Relaxed structures from a DFT study of one K atom on free-standing monolayer h-BN with a six-atom hole (one ring) whose 6 rim atoms each carry one H

They can include metastable forms and reference structures, such as a clean host or a free molecule. Learned potentials proposed many of the starting structures, and made any amorphous part.

A slab (B33H6KN33, net moment 1 μB), relaxed in r2SCAN+rVV10:
73
Lattice="14.9964 0 0 -7.4982 12.9873 0 0 0 14" pbc="T T F"
H -5.821 12.024 5.47
B -5.006 10.102 5.638
N -4.959 11.526 5.614
B -3.749 12.279 5.637
N 3.739 0.741 5.654
N 6.235 0.738 5.71
H 1.475 0.874 5.67
B 2.512 1.476 5.686
B 4.992 1.462 5.689
B 7.483 1.46 5.734
N 2.489 2.901 5.709
N 4.985 2.902 5.708
N 7.481 2.902 5.733
B 1.233 3.632 5.734
B 3.738 3.627 5.713
B 6.234 3.624 5.724
B 8.729 3.624 5.744
N 1.236 5.074 5.739
N 3.735 5.067 5.724
N 6.233 5.065 5.725
N 8.73 5.065 5.734
B -0.017 5.79 5.75
B 2.484 5.79 5.734
B 4.983 5.786 5.726
B 7.481 5.784 5.725
B 9.98 5.785 5.734
N -2.516 7.23 5.739
N -0.017 7.232 5.748
N 2.482 7.23 5.74
N 4.982 7.227 5.726
N 7.482 7.226 5.711
N 9.982 7.226 5.711
B -3.763 7.945 5.717
B 3.73 7.949 5.736
B 6.23 7.944 5.716
B 8.732 7.941 5.691
B -1.265 7.951 5.742
B 1.232 7.952 5.747
N -3.76 9.386 5.693
N -1.265 9.393 5.734
N 1.231 9.394 5.75
N 3.727 9.387 5.743
N 6.235 9.388 5.714
N 8.73 9.387 5.657
B -2.511 10.113 5.708
B -0.016 10.115 5.742
B 4.974 10.11 5.74
B 7.48 10.082 5.691
H 7.484 11.28 5.675
N -2.506 11.558 5.693
N -0.017 11.559 5.74
B -1.26 12.281 5.716
N 8.728 0.738 5.752
N 11.226 0.743 5.77
H 13.486 0.877 5.755
B 9.974 1.461 5.763
B 12.45 1.475 5.768
H -0.021 1.961 5.764
N 9.977 2.903 5.759
N 12.472 2.901 5.768
N -0.017 2.966 5.753
B -1.269 3.632 5.761
B 11.224 3.627 5.762
N -1.27 5.074 5.755
N 11.228 5.067 5.751
B -2.518 5.789 5.75
B 2.48 10.115 5.752
N 4.926 11.527 5.762
N 2.473 11.558 5.758
H 5.794 12.032 5.774
B 1.23 12.281 5.752
B 3.723 12.277 5.765
K -6.019 12.143 8.53

A slab (B33H6KN33, net moment 1 μB), relaxed in r2SCAN+rVV10:
73
Lattice="14.9964 0 0 -7.4982 12.9873 0 0 0 14" pbc="T T F"
H 0.001 1.939 5.467
N 0.001 2.935 5.61
N 12.49 2.872 5.646
B -1.257 3.607 5.631
B 1.258 3.606 5.637
N 3.754 0.71 5.717
N 6.252 0.706 5.725
N 8.746 0.706 5.718
N 11.244 0.71 5.698
H 1.491 0.846 5.679
H 13.507 0.846 5.659
B 2.53 1.442 5.694
B 5.007 1.429 5.717
B 7.499 1.427 5.722
B 9.991 1.429 5.705
B 12.467 1.442 5.676
N 2.507 2.872 5.657
N 5.002 2.871 5.71
N 7.499 2.87 5.722
N 9.995 2.871 5.702
B 3.759 3.597 5.691
B 6.252 3.592 5.723
B 8.746 3.592 5.719
B 11.239 3.597 5.682
N -1.253 5.043 5.687
N 1.254 5.043 5.691
N 3.753 5.036 5.709
N 6.25 5.033 5.731
N 8.748 5.033 5.73
N 11.245 5.036 5.705
B -2.502 5.761 5.712
B 0.001 5.761 5.704
B 2.504 5.761 5.715
B 5.002 5.756 5.732
B 7.499 5.753 5.741
B 9.996 5.756 5.73
N -2.498 7.199 5.737
N 0.001 7.2 5.73
N 2.5 7.199 5.736
N 4.999 7.195 5.748
B -1.249 7.921 5.739
B 1.25 7.921 5.738
B 3.749 7.918 5.747
N -1.247 9.362 5.747
N 1.249 9.362 5.744
N 3.744 9.355 5.75
B 0.001 10.084 5.743
B 2.497 10.083 5.744
N -2.49 11.526 5.744
N 0.001 11.527 5.736
N 2.491 11.526 5.731
N 4.944 11.495 5.742
B -3.74 12.244 5.744
B -1.246 12.248 5.735
B 1.247 12.248 5.728
B 3.741 12.244 5.724
N 7.499 7.194 5.757
N 9.999 7.195 5.75
B -3.747 7.918 5.75
B 6.249 7.912 5.759
B 8.749 7.912 5.762
N -3.743 9.355 5.759
N 6.253 9.356 5.764
N 8.745 9.356 5.771
B 7.499 10.05 5.767
B -4.991 10.078 5.769
B -2.496 10.083 5.752
B 4.992 10.078 5.754
H 7.499 11.246 5.755
N -4.942 11.495 5.77
H -5.814 11.994 5.785
H 5.815 11.994 5.751
K -0.02 1.726 8.533

A slab (B33H6KN33, net moment 1 μB), relaxed in r2SCAN+rVV10:
73
Lattice="14.9964 0 0 -7.4982 12.9873 0 0 0 14" pbc="T T F"
H 5.823 12.021 5.472
B 5.008 10.099 5.648
N 4.961 11.523 5.62
B 3.751 12.276 5.647
N 8.764 0.735 5.724
N 11.26 0.738 5.666
H 13.524 0.871 5.687
B 7.516 1.457 5.749
B 10.007 1.459 5.703
B 12.487 1.473 5.702
N 7.518 2.899 5.749
N 10.014 2.9 5.724
N 12.51 2.898 5.725
B 8.765 3.621 5.739
B 11.261 3.624 5.729
N 6.269 5.062 5.749
N 8.766 5.062 5.741
N 11.264 5.064 5.741
B 5.019 5.782 5.75
B 7.518 5.781 5.74
B 10.016 5.784 5.742
N 5.017 7.224 5.725
N 7.517 7.224 5.726
N 10.017 7.224 5.743
B 3.766 7.943 5.732
B 6.267 7.938 5.705
B 8.769 7.941 5.731
N 1.267 9.391 5.749
N 3.762 9.384 5.706
N 6.269 9.384 5.669
N 8.764 9.386 5.73
B 2.513 10.11 5.722
B 7.519 10.079 5.706
H 7.515 11.278 5.693
N 2.509 11.555 5.705
B 1.263 12.278 5.731
N 3.773 0.74 5.786
N 6.271 0.735 5.768
H 1.513 0.874 5.768
B 2.549 1.472 5.783
B 5.025 1.458 5.779
H 0.023 1.959 5.782
N 2.527 2.899 5.784
N 5.022 2.9 5.775
N 0.02 2.963 5.772
B -1.231 3.63 5.752
B 1.271 3.629 5.778
B 3.775 3.624 5.778
B 6.27 3.621 5.76
N -1.234 5.071 5.757
N 1.273 5.071 5.773
N 3.771 5.064 5.768
B -2.481 5.787 5.752
B 0.019 5.787 5.768
B 2.52 5.786 5.767
N -2.48 7.227 5.758
N 0.02 7.229 5.766
N 2.518 7.227 5.756
B -3.728 7.946 5.753
B -1.23 7.949 5.764
B 1.268 7.948 5.758
N -3.724 9.384 5.76
N -1.228 9.391 5.767
B -4.971 10.108 5.756
B -2.477 10.112 5.769
B 0.018 10.112 5.759
N -4.923 11.524 5.777
N -2.471 11.555 5.775
N 0.019 11.556 5.756
H -5.791 12.029 5.788
B -3.72 12.275 5.781
B -1.228 12.278 5.768
K 6.04 12.147 8.528

A slab (B33H6N33), relaxed in r2SCAN+rVV10:
72
Lattice="14.9964 0 0 -7.4982 12.9873 0 0 0 14" pbc="T T F"
N 3.738 0.743 7.006
N 6.235 0.737 6.998
N 8.729 0.737 6.989
N 11.226 0.743 6.984
H 1.479 0.878 7.007
H 13.485 0.878 6.984
B 2.514 1.476 7.004
B 4.99 1.461 7.001
B 7.482 1.459 6.993
B 9.973 1.461 6.986
B 12.449 1.476 6.984
H -0.016 1.961 6.99
N 2.491 2.901 6.997
N 4.986 2.903 6.997
N 7.482 2.902 6.992
N 9.978 2.903 6.986
N 12.472 2.901 6.985
N -0.016 2.965 6.989
B -1.268 3.632 6.987
B 1.235 3.632 6.992
B 3.74 3.627 6.996
B 6.235 3.624 6.994
B 8.729 3.624 6.99
B 11.224 3.627 6.987
N -1.27 5.074 6.988
N 1.237 5.074 6.991
N 3.735 5.067 6.993
N 6.233 5.065 6.994
N 8.731 5.065 6.992
N 11.228 5.067 6.989
B -2.517 5.79 6.99
B -0.017 5.79 6.99
B 2.484 5.79 6.991
B 4.983 5.786 6.993
B 7.482 5.784 6.994
B 9.98 5.786 6.993
N -2.515 7.23 6.994
N -0.017 7.232 6.99
N 2.483 7.23 6.99
N 4.982 7.226 6.992
N 7.482 7.225 6.997
N 9.982 7.227 6.998
B -3.764 7.948 6.999
B 3.731 7.948 6.991
B 6.231 7.942 6.995
B 8.732 7.943 7
B -1.265 7.952 6.994
B 1.232 7.952 6.99
N -3.76 9.387 7.004
N -1.264 9.393 6.996
N 1.231 9.393 6.99
N 3.727 9.387 6.99
N 6.236 9.387 6.996
N 8.728 9.387 7.006
B -5.008 10.11 7.009
B -2.513 10.114 7.002
B -0.017 10.115 6.993
B 2.48 10.114 6.989
B 4.975 10.109 6.991
B 7.482 10.079 7.003
H 7.482 11.275 7.006
N -4.959 11.526 7.014
N 4.926 11.526 6.988
N -2.507 11.558 7.004
N -0.017 11.558 6.994
N 2.474 11.558 6.987
H -5.829 12.029 7.016
H 5.796 12.029 6.988
B -3.756 12.277 7.009
B -1.263 12.28 6.999
B 1.23 12.28 6.989
B 3.723 12.277 6.986
